Relaxed structures from a DFT study of As on N's site next to interstitial H in GaN (P63mc)

They can include metastable forms and reference structures, such as a clean host or a free molecule. Learned potentials proposed many of the starting structures, and made any amorphous part.

A periodic cell (AsGa78HN77, charge -1), relaxed in r2SCAN:
157
Lattice="11.1433 -2.7573 5.1844 -1.5919 -8.2718 10.3687 6.3676 -5.5145 -10.3687" pbc="T T T"
N 7.958 -6.433 -8.409
Ga 6.356 -7.354 -7.791
N 6.361 -7.35 -5.845
N 9.57 -7.357 -5.846
N 12.74 -7.343 -5.8
N 4.761 -4.602 -5.844
Ga 6.373 -9.181 -5.18
Ga 9.556 -9.182 -5.171
Ga 7.965 -6.457 -5.249
Ga 4.78 -6.431 -5.187
Ga 11.143 -6.43 -5.187
N 7.968 -6.474 -3.318
N 6.331 -3.652 -3.316
N 6.377 -9.177 -3.226
N 9.555 -9.197 -3.224
N 12.737 -9.191 -3.223
N 15.909 -9.196 -3.241
N 4.789 -6.428 -3.229
N 11.137 -6.445 -3.244
N 3.19 -3.681 -3.231
Ga 7.976 -4.585 -2.882
Ga 4.781 -10.076 -2.571
Ga 7.958 -10.111 -2.591
Ga 11.149 -10.113 -2.589
Ga 14.327 -10.118 -2.588
Ga 9.547 -7.355 -2.592
Ga 12.728 -7.351 -2.583
Ga 15.903 -7.36 -2.605
Ga 6.386 -7.342 -2.594
Ga 4.785 -4.589 -2.596
N 11.273 -4.669 -0.703
N 6.359 -12.867 -0.627
N 4.755 -10.117 -0.619
N 7.953 -10.116 -0.635
N 11.169 -10.134 -0.64
N 14.34 -10.119 -0.635
N 6.337 -7.415 -0.638
N 9.586 -7.444 -0.639
N 12.748 -7.374 -0.633
N 3.191 -7.346 -0.64
N 4.698 -4.587 -0.637
As 8.06 -4.535 -0.618
N 3.18 -1.837 -0.613
Ga 4.764 -11.952 0.007
Ga 11.154 -11.957 -0.003
Ga 14.342 -11.961 0.002
Ga 7.944 -11.944 0.001
Ga 6.343 -9.23 0.005
Ga 9.58 -9.249 0
Ga 12.751 -9.201 0
Ga 4.785 -6.426 0.007
Ga 11.146 -6.445 -0.012
Ga 14.322 -6.422 -0.002
Ga 3.127 -3.677 0.008
Ga 1.586 -0.917 0.007
Ga 7.968 -6.674 0.098
Ga 6.159 -3.55 0.1
N 11.152 -11.95 1.948
N 1.611 -6.42 1.935
N 9.551 -14.695 1.955
N 4.768 -11.95 1.959
N 7.959 -11.944 1.953
N 14.329 -11.933 1.957
N 3.178 -9.184 1.954
N 6.361 -9.199 1.953
N 9.565 -9.201 1.952
N 12.741 -9.188 1.954
N 7.952 -6.498 2.032
N 4.781 -6.431 1.963
N 11.14 -6.428 1.952
N 3.169 -3.678 1.958
N 6.308 -3.651 2.035
N 9.549 -3.678 2.108
Ga 6.365 -12.865 2.583
Ga 9.56 -12.861 2.578
Ga 12.746 -12.869 2.587
Ga 4.766 -10.108 2.582
Ga 7.962 -10.099 2.578
Ga 11.156 -10.115 2.59
Ga 14.336 -10.1 2.593
Ga 6.348 -7.373 2.631
Ga 9.572 -7.365 2.62
Ga 3.185 -7.348 2.595
Ga 12.733 -7.345 2.582
Ga 1.584 -4.594 2.603
Ga 4.745 -4.601 2.633
Ga 7.941 -4.607 2.582
Ga 11.167 -4.593 2.632
Ga 3.189 -1.839 2.58
Ga 6.37 -1.814 2.625
N 6.372 -12.861 4.534
N 9.574 -12.871 4.518
N 12.74 -12.864 4.539
N 4.781 -10.095 4.522
N 7.967 -10.086 4.518
N 11.151 -10.109 4.538
N 12.704 -7.352 4.536
N 3.207 -7.345 4.547
N 14.314 -15.615 4.583
N 1.62 -10.098 4.558
N 6.362 -7.359 4.571
N 9.553 -7.354 4.562
N 1.606 -4.573 4.552
N 4.77 -4.599 4.576
N 7.939 -4.61 4.556
N 11.146 -4.605 4.583
Ga 4.748 -11.933 5.121
Ga 7.994 -11.927 5.113
Ga 12.731 -14.691 5.205
Ga 11.153 -11.945 5.177
Ga 14.32 -11.939 5.19
Ga 3.194 -9.184 5.189
Ga 6.368 -9.198 5.184
Ga 9.561 -9.19 5.184
Ga 12.741 -9.186 5.175
Ga 1.623 -6.414 5.179
Ga 4.782 -6.436 5.207
Ga 7.957 -6.44 5.194
Ga 11.131 -6.439 5.203
Ga 6.367 -3.675 5.192
Ga 9.535 -3.684 5.168
N 8.017 -11.918 7.031
N 11.157 -11.941 7.117
N 3.198 -9.185 7.142
N 6.364 -9.196 7.125
N 9.567 -9.186 7.122
N 1.592 -6.431 7.137
N 7.962 -6.443 7.149
N 11.139 -6.438 7.148
N 12.725 -14.694 7.151
N 4.779 -6.438 7.153
Ga 9.562 -12.87 7.756
Ga 12.729 -12.856 7.797
Ga 1.624 -10.121 7.8
Ga 4.781 -10.113 7.776
Ga 7.967 -10.106 7.759
Ga 11.163 -10.101 7.757
Ga -0.006 -7.355 7.78
Ga 6.372 -7.365 7.786
Ga 9.553 -7.365 7.798
Ga 3.18 -7.35 7.779
N 11.227 -10.065 9.679
N 4.718 -10.034 9.731
N 7.965 -9.971 9.667
N 3.169 -7.321 9.731
N 6.369 -7.345 9.735
N 9.576 -7.341 9.745
Ga 11.155 -11.906 10.396
Ga 6.366 -9.192 10.36
Ga 9.597 -9.208 10.396
Ga 3.151 -9.142 10.375
Ga 8.348 -11.729 10.526
H 9.648 -10.978 11.109
N 6.372 -9.194 12.325
N 11.203 -11.972 12.381
N 9.56 -9.127 12.379
Ga 7.974 -10.091 13.001
